Relaxed structures: Pm-3n W(100) on Pm-3m TiTc(100)

2 cells of W(100) on 5 of TiTc(100), with [01-1] along [012]; the film is strained by −3.1% and −3.1% in the plane and +1.9% along its normal. The learned potential PET-MAD placed the film on the substrate, for up to three pairs of terminations. DFT then relaxed up to 6 Å on each side of the interface, with the rest of the substrate held and the rest of the film rigid, and the same atoms of each slab alone.

The interface (Tc20Ti20W40), relaxed in r2SCAN+rVV10:
80
Lattice="3.088 6.1761 0 -6.1761 3.088 0 0 0 38.4" pbc="T T F"
Ti -6.168 3.086 7.256
Ti -3.079 3.086 7.256
Ti 0.009 3.086 7.256
Ti -3.079 6.174 7.256
Ti 0.009 6.174 7.256
Tc -1.538 1.543 8.542
Tc -4.626 4.631 8.542
Tc -1.538 4.631 8.542
Tc 1.551 4.631 8.542
Tc -1.538 7.719 8.542
Ti -6.172 3.089 10.179
Ti -3.084 3.089 10.179
Ti 0.005 3.089 10.179
Ti -3.084 6.177 10.179
Ti 0.005 6.177 10.179
Tc -1.541 1.544 11.671
Tc -4.629 4.632 11.671
Tc -1.541 4.632 11.671
Tc 1.547 4.632 11.671
Tc -1.541 7.72 11.671
Ti -0.007 3.097 13.229
Ti -3.082 6.155 13.219
Ti -0.007 6.187 13.201
Ti -3.082 9.25 13.177
Ti -3.077 3.09 13.255
Tc -1.553 1.597 14.748
Tc 1.555 4.617 14.732
Tc -4.624 4.626 14.77
Tc -1.528 4.619 14.845
Tc -1.522 7.701 14.783
Ti -3.052 9.239 16.115
Ti 0.083 6.213 16.187
Ti 0.106 3.09 16.336
Ti -3.077 6.107 16.267
Ti -3.189 3.202 16.534
Tc -1.609 1.746 17.69
Tc 1.776 4.844 17.771
Tc -1.626 7.298 17.936
Tc -1.205 4.773 17.967
Tc -5.659 3.961 18.516
W -3.412 5.108 19.426
W 0.984 6.511 19.747
W -3.917 2.429 19.937
W 0.698 3.819 19.869
W -1.617 3.074 20.016
W -3.156 7.794 20.068
W -1.276 5.818 20.924
W 0.357 1.212 21.036
W -2.374 1.577 22.379
W -0.435 3.523 22.418
W -3.151 3.91 22.364
W 1.465 5.446 22.383
W -3.921 6.207 22.361
W -1.985 8.147 22.44
W 0.318 1.2 23.643
W -1.223 5.827 23.601
W -3.93 2.356 24.934
W -1.612 3.129 24.933
W 0.702 3.901 24.934
W -3.543 5.059 24.933
W 1.089 6.603 24.933
W -3.156 7.761 24.933
W 0.318 1.198 26.197
W -1.226 5.831 26.197
W -2.383 1.577 27.507
W -0.455 3.516 27.474
W -3.16 3.908 27.507
W 1.472 5.452 27.507
W -3.927 6.209 27.507
W -1.999 8.148 27.474
W 0.319 1.2 28.773
W -1.225 5.832 28.773
W -3.92 2.364 29.962
W -1.617 3.127 29.965
W 0.713 3.908 29.962
W -3.161 7.759 29.965
W -3.54 5.062 30.21
W 1.092 6.606 30.21
W 0.322 1.201 31.208
W -1.222 5.833 31.208

The strained slab of Pm-3n W(100) alone (W40), relaxed in r2SCAN+rVV10:
40
Lattice="3.088 6.1761 0 -6.1761 3.088 0 0 0 25.6" pbc="T T F"
W -3.509 5.039 7.183
W 1.123 6.583 7.183
W -3.881 2.341 7.297
W -1.592 3.104 7.297
W 0.751 3.885 7.297
W -3.136 7.736 7.297
W 0.352 1.179 8.174
W -1.192 5.811 8.174
W -2.347 1.554 9.685
W -0.42 3.495 9.704
W -3.126 3.891 9.685
W 1.506 5.435 9.685
W -3.891 6.186 9.685
W -1.964 8.127 9.704
W 0.351 1.179 10.913
W -1.193 5.811 10.913
W -3.896 2.337 12.219
W -1.578 3.109 12.218
W 0.736 3.881 12.219
W -3.509 5.039 12.218
W 1.123 6.583 12.218
W -3.122 7.741 12.218
W 0.352 1.179 13.482
W -1.192 5.811 13.482
W -2.349 1.558 14.791
W -0.421 3.496 14.759
W -3.126 3.889 14.792
W 1.506 5.433 14.792
W -3.893 6.19 14.791
W -1.965 8.128 14.759
W 0.353 1.18 16.058
W -1.191 5.812 16.058
W -3.886 2.344 17.246
W 0.747 3.888 17.246
W -1.583 3.107 17.25
W -3.127 7.739 17.25
W -3.506 5.043 17.494
W 1.126 6.587 17.494
W 0.356 1.181 18.493
W -1.188 5.813 18.493

The interface (Tc20Ti20W40), relaxed in r2SCAN+rVV10:
80
Lattice="3.088 6.1761 0 -6.1761 3.088 0 0 0 38.4" pbc="T T F"
Ti -6.168 3.086 7.525
Ti -3.079 3.086 7.525
Ti 0.009 3.086 7.525
Ti -3.079 6.174 7.525
Ti 0.009 6.174 7.525
Tc -1.538 1.543 8.811
Tc -4.626 4.631 8.811
Tc -1.538 4.631 8.811
Tc 1.551 4.631 8.811
Tc -1.538 7.719 8.811
Ti -6.172 3.089 10.448
Ti -3.084 3.089 10.448
Ti 0.005 3.089 10.448
Ti -3.084 6.177 10.448
Ti 0.005 6.177 10.448
Tc -1.541 1.544 11.94
Tc -4.629 4.632 11.94
Tc -1.541 4.632 11.94
Tc 1.547 4.632 11.94
Tc -1.541 7.72 11.94
Ti 0.003 3.09 13.45
Ti -3.086 6.172 13.449
Ti -6.174 3.087 13.511
Ti -3.104 3.074 13.489
Ti 0.021 6.189 13.489
Tc -1.541 4.631 15.017
Tc -1.556 1.557 15.064
Tc -4.664 4.618 15.056
Tc 1.581 4.644 15.055
Tc -1.527 7.705 15.063
Ti -0.066 3.194 16.382
Ti -3.016 6.067 16.379
Ti -3.155 3.058 16.564
Ti 0.074 6.202 16.563
Ti -3.085 9.262 16.617
Tc -1.543 4.632 18.145
Tc 0.905 1.941 18.182
Tc -3.987 7.315 18.18
Tc -1.639 1.846 18.34
Tc -1.441 7.411 18.34
W -3.679 3.727 19.343
W 0.6 5.531 19.341
W -4.628 6.173 20.606
W -0.385 1.143 20.708
W -1.113 3.473 20.723
W -1.966 5.785 20.73
W 0.005 7.716 20.699
W -2.694 8.114 20.7
W -3.849 3.863 21.957
W 0.771 5.393 21.956
W 0.394 2.696 23.214
W -3.473 6.56 23.214
W -1.925 1.932 23.251
W -1.539 4.628 23.261
W -1.154 7.324 23.251
W -3.084 9.26 23.251
W -3.861 3.857 24.527
W 0.782 5.399 24.527
W -0.382 1.154 25.795
W -1.154 3.471 25.794
W -1.926 5.786 25.795
W -4.627 6.172 25.795
W 0.005 7.716 25.795
W -2.698 8.103 25.794
W -3.854 3.856 27.101
W 0.778 5.4 27.101
W -1.931 1.924 28.335
W 0.399 2.7 28.335
W -6.169 3.085 28.309
W -1.537 4.629 28.309
W -3.475 6.556 28.335
W -1.145 7.332 28.335
W -3.851 3.854 29.786
W 0.781 5.398 29.786
W -0.371 1.156 30.714
W -1.149 3.467 30.718
W -1.915 5.788 30.714
W -2.693 8.1 30.718
W -3.075 1.544 30.901
W -4.619 6.176 30.901

The strained slab of Pm-3n W(100) alone (W40), relaxed in r2SCAN+rVV10:
40
Lattice="3.088 6.1761 0 -6.1761 3.088 0 0 0 25.6" pbc="T T F"
W -3.857 3.855 7.115
W 0.775 5.399 7.116
W -4.63 6.171 8.189
W 0.002 7.715 8.189
W -0.382 1.148 8.306
W -1.157 3.474 8.305
W -1.926 5.78 8.306
W -2.701 8.106 8.305
W -3.858 3.855 9.556
W 0.774 5.399 9.556
W -1.93 1.924 10.793
W 0.391 2.698 10.794
W -3.474 6.556 10.793
W -1.153 7.33 10.794
W -1.542 4.627 10.868
W -3.086 9.259 10.868
W -3.858 3.855 12.146
W 0.774 5.399 12.146
W -0.384 1.153 13.382
W -1.156 3.47 13.381
W -1.928 5.785 13.382
W -4.629 6.171 13.383
W 0.003 7.715 13.383
W -2.7 8.102 13.381
W -3.856 3.855 14.688
W 0.776 5.399 14.688
W -1.933 1.923 15.923
W 0.397 2.699 15.922
W -1.54 4.628 15.897
W -3.477 6.555 15.923
W -1.147 7.331 15.922
W -3.084 9.26 15.897
W -3.853 3.853 17.373
W 0.779 5.397 17.373
W -0.374 1.155 18.301
W -1.151 3.467 18.306
W -1.918 5.787 18.301
W -2.695 8.099 18.306
W -3.077 1.543 18.489
W -4.621 6.175 18.489
